Relaxed structures from a DFT study of SiI3CH3 adsorbed on Mo/Si-terminated tetragonal MoSi2(110)

They can include metastable forms and reference structures, such as a clean host or a free molecule. Learned potentials proposed many of the starting structures, and made any amorphous part.

A slab (CH3I3Mo28Si57), relaxed in rev-vdW-DF2 with the first 42 atoms held:
92
Lattice="12.0174 0 0 -6.0044 10.4182 0 0 0 25" pbc="T T F"
Si 10.746 0.245 6
Mo 8.155 0.744 6
Si 5.564 1.243 6
Si 3.021 1.733 6
Mo 0.43 2.232 6
Si 9.857 2.732 6
Si 7.314 3.222 6
Mo 4.723 3.721 6
Si 2.132 4.22 6
Si -0.411 4.71 6
Mo -3.002 5.209 6
Si 6.424 5.708 6
Si 3.881 6.198 6
Mo 1.29 6.697 6
Si -1.301 7.197 6
Si -3.844 7.686 6
Mo 5.583 8.186 6
Si 2.992 8.685 6
Si 0.449 9.175 6
Mo -2.142 9.674 6
Si -4.733 10.173 6
Mo 0 0 8.274
Si 9.426 0.499 8.274
Si 6.884 0.989 8.274
Mo 4.293 1.488 8.274
Si 1.702 1.988 8.274
Si -0.841 2.477 8.274
Mo 8.585 2.977 8.274
Si 5.994 3.476 8.274
Si 3.451 3.966 8.274
Mo 0.86 4.465 8.274
Si -1.731 4.964 8.274
Si 7.744 5.454 8.274
Mo 5.153 5.953 8.274
Si 2.562 6.452 8.274
Si 0.019 6.942 8.274
Mo -2.572 7.441 8.274
Si 6.854 7.941 8.274
Si 4.312 8.431 8.274
Mo 1.721 8.93 8.274
Si -0.871 9.429 8.274
Si -3.413 9.919 8.274
Mo 8.155 0.731 10.524
Mo 0.424 2.233 10.508
Mo 4.718 3.714 10.518
Mo -3.003 5.217 10.52
Mo 1.292 6.708 10.523
Mo 5.581 8.188 10.509
Mo -2.149 9.675 10.543
Si 10.747 0.244 10.568
Si 5.559 1.23 10.583
Si 3.015 1.735 10.57
Si 9.856 2.732 10.558
Si 7.311 3.218 10.554
Si 2.13 4.219 10.565
Si -0.414 4.714 10.56
Si 6.426 5.708 10.564
Si 3.88 6.199 10.56
Si -1.303 7.21 10.582
Si -3.849 7.687 10.572
Si 2.996 8.683 10.569
Si 0.44 9.177 10.616
Si -4.733 10.175 10.563
Mo 0.01 0.007 12.722
Mo 8.579 2.969 12.704
Mo 0.852 4.474 12.713
Mo 5.149 5.948 12.709
Si 9.427 0.527 12.81
Si 6.9 0.986 12.797
Mo 4.288 1.518 12.765
Si 1.667 2.005 12.803
Si -0.821 2.475 12.819
Si 5.989 3.506 12.805
Si 3.472 3.988 12.812
Si -1.753 4.925 12.806
Si 7.758 5.425 12.812
Si 2.544 6.418 12.808
Si 0.034 6.949 12.795
Mo -2.588 7.412 12.771
Si 6.81 7.94 12.811
Si 4.347 8.432 12.817
Mo 1.76 8.923 12.78
Si -3.374 9.912 12.802
Si -0.88 9.427 13.194
I 4.355 1.589 15.603
I -2.553 7.315 15.61
I 1.841 8.898 15.641
Si -0.818 9.412 15.728
C -0.847 9.424 17.636
H -0.53 8.443 18.021
H -1.866 9.637 17.99
H -0.164 10.197 18.016

A slab (CH3I3Mo28Si57), relaxed in rev-vdW-DF2 with the first 42 atoms held:
92
Lattice="12.0174 0 0 -6.0044 10.4182 0 0 0 25" pbc="T T F"
Si 10.746 0.245 6
Mo 8.155 0.744 6
Si 5.564 1.243 6
Si 3.021 1.733 6
Mo 0.43 2.232 6
Si 9.857 2.732 6
Si 7.314 3.222 6
Mo 4.723 3.721 6
Si 2.132 4.22 6
Si -0.411 4.71 6
Mo -3.002 5.209 6
Si 6.424 5.708 6
Si 3.881 6.198 6
Mo 1.29 6.697 6
Si -1.301 7.197 6
Si -3.844 7.686 6
Mo 5.583 8.186 6
Si 2.992 8.685 6
Si 0.449 9.175 6
Mo -2.142 9.674 6
Si -4.733 10.173 6
Mo 0 0 8.274
Si 9.426 0.499 8.274
Si 6.884 0.989 8.274
Mo 4.293 1.488 8.274
Si 1.702 1.988 8.274
Si -0.841 2.477 8.274
Mo 8.585 2.977 8.274
Si 5.994 3.476 8.274
Si 3.451 3.966 8.274
Mo 0.86 4.465 8.274
Si -1.731 4.964 8.274
Si 7.744 5.454 8.274
Mo 5.153 5.953 8.274
Si 2.562 6.452 8.274
Si 0.019 6.942 8.274
Mo -2.572 7.441 8.274
Si 6.854 7.941 8.274
Si 4.312 8.431 8.274
Mo 1.721 8.93 8.274
Si -0.871 9.429 8.274
Si -3.413 9.919 8.274
Mo 8.154 0.745 10.514
Mo 0.429 2.232 10.526
Mo 4.725 3.72 10.515
Mo 9.013 5.209 10.514
Mo 1.287 6.679 10.537
Mo 5.585 8.204 10.537
Mo -2.14 9.674 10.514
Si 10.74 0.246 10.571
Si 5.57 1.241 10.566
Si 3.032 1.732 10.552
Si 9.844 2.733 10.553
Si 7.309 3.224 10.569
Si 2.139 4.22 10.569
Si -0.417 4.709 10.571
Si 6.424 5.713 10.57
Si 3.884 6.2 10.572
Si -1.301 7.195 10.572
Si -3.843 7.688 10.571
Si 2.989 8.684 10.572
Si 0.449 9.17 10.57
Si -4.726 10.172 10.57
Mo 4.298 1.488 12.711
Mo 8.581 2.976 12.717
Mo 5.156 5.963 12.725
Mo -2.572 7.441 12.724
Mo 1.718 8.923 12.724
Mo 0.008 0.036 12.764
Si 9.381 0.497 12.82
Si 6.909 0.985 12.829
Si 1.716 1.982 12.754
Si -0.865 2.485 12.76
Si 5.966 3.484 12.833
Si 3.495 3.966 12.824
Mo 0.856 4.428 12.763
Si -1.772 4.973 12.821
Si 7.765 5.45 12.83
Si 2.546 6.469 12.837
Si 0.038 6.953 12.842
Si 6.837 7.926 12.834
Si 4.329 8.416 12.845
Si -0.892 9.431 12.832
Si -3.372 9.914 12.821
H 3.299 1.67 15.252
I 11.907 0.131 15.632
I 0.722 4.384 15.635
C 3.078 1.723 16.335
Si 1.259 2.071 16.582
H 3.341 0.762 16.8
H 3.676 2.532 16.781
I 0.709 2.18 18.984
